Relaxed surfaces of Ga8BiAs7 (F-43m)

Miller indices refer to the conventional cell with roughly a = 11.7 Å. A slab's termination, or an adsorbate's site, needn't be the most stable one. Unless it was free, the lattice is the bulk crystal's, which may come from another functional.

A (110) slab (14 As, 2 Bi and 16 Ga atoms), relaxed in r2SCAN with the first 16 atoms held:
32
Lattice="8.1366 0 0 0 11.5068 0 0 0 20.6633" pbc="T T F"
Bi 0 0 9.365
As 4.068 0.001 9.365
Ga 2.135 1.51 9.365
Ga 6.001 1.51 9.365
As 0 5.753 9.365
As 4.068 5.752 9.365
Ga 2.027 7.187 9.365
Ga 6.109 7.187 9.365
Ga 4.068 4.244 11.298
As 2.035 2.877 11.398
As 6.102 2.877 11.398
Ga 0 4.32 11.392
As 2.033 8.63 11.4
As 6.103 8.63 11.4
Ga 4.068 10.073 11.406
Ga 0 9.997 11.5
As 2.054 2.723 7.193
As 6.083 2.723 7.193
As 2.092 8.326 7.16
As 6.044 8.326 7.16
Ga 0 9.447 7.685
Ga 0 3.88 7.834
Ga 4.068 3.933 7.781
Ga 4.068 9.611 7.818
Ga 2.03 0.982 12.916
Ga 6.106 0.982 12.916
Ga 1.997 6.786 12.967
Ga 6.139 6.786 12.967
As 0 5.568 13.524
As 0 11.329 13.612
As 4.068 11.315 13.552
Bi 4.068 5.403 13.884
